Relaxed structures: BaAu2SiSe4

In BaAu2SiSe4, a fraction x of the Au atoms was replaced by Ag. Every composition used one cell of 8 atoms with 2 of these sites, and the atoms and the lattice relaxed.

BaAu2SiSe4 (I222), relaxed in LDA (VASP) (doubtful: it relaxed to a cell whose proportions differ from the given one's by over 8%):
{"group": "I222", "cell": {"a": 6.602, "b": 7.501, "c": 8.185}, "sites": [["Au", "4j", 0, 0.5, 0.1734], ["Ba", "2a", 0, 0, 0], ["Se", "8k", 0.1924, 0.1825, 0.6631], ["Si", "2c", 0, 0, 0.5]]}

BaAgAuSiSe4 (C2), relaxed in PBEsol (our DFT code):
{"group": "C2", "cell": {"a": 9.831, "b": 8.272, "c": 6.782, "beta": 131.52}, "sites": [["Ag", "2b", 0, 0.3245, 0.5], ["Au", "2b", 0, 0.6704, 0.5], ["Ba", "2a", 0, 0.0047, 0], ["Se", "4c", 0.1823, 0.6608, 0.3712], ["Se", "4c", 0.1866, 0.3398, 0.9952], ["Si", "2a", 0, 0.4991, 0]]}

BaAgAuSiSe4 (C2), relaxed in r2SCAN (our DFT code):
{"group": "C2", "cell": {"a": 9.991, "b": 8.392, "c": 6.832, "beta": 130.56}, "sites": [["Ag", "2b", 0, 0.3242, 0.5], ["Au", "2b", 0, 0.6684, 0.5], ["Ba", "2a", 0, 0.0051, 0], ["Se", "4c", 0.1753, 0.6586, 0.3633], ["Se", "4c", 0.1805, 0.3429, 0.9894], ["Si", "2a", 0, 0.4993, 0]]}

BaAgAuSiSe4 (C2), relaxed in LDA (VASP):
{"group": "C2", "cell": {"a": 9.696, "b": 8.183, "c": 6.782, "beta": 132.41}, "sites": [["Ag", "2b", 0, 0.3244, 0.5], ["Au", "2b", 0, 0.67, 0.5], ["Ba", "2a", 0, 0.005, 0], ["Se", "4c", 0.1869, 0.6613, 0.3759], ["Se", "4c", 0.1907, 0.3394, 0.9994], ["Si", "2a", 0, 0.4992, 0]]}

BaAg2SiSe4 (I222), relaxed in PBEsol (our DFT code):
{"group": "I222", "cell": {"a": 6.929, "b": 7.153, "c": 8.154}, "sites": [["Ag", "4j", 0, 0.5, 0.1849], ["Ba", "2a", 0, 0, 0], ["Se", "8k", 0.1885, 0.1899, 0.6588], ["Si", "2c", 0, 0, 0.5]]}

BaAg2SiSe4 (I222), relaxed in LDA (VASP):
{"group": "I222", "cell": {"a": 6.905, "b": 7.013, "c": 8.053}, "sites": [["Ag", "4j", 0, 0.5, 0.184], ["Ba", "2a", 0, 0, 0], ["Se", "8k", 0.189, 0.1932, 0.6595], ["Si", "2c", 0, 0, 0.5]]}
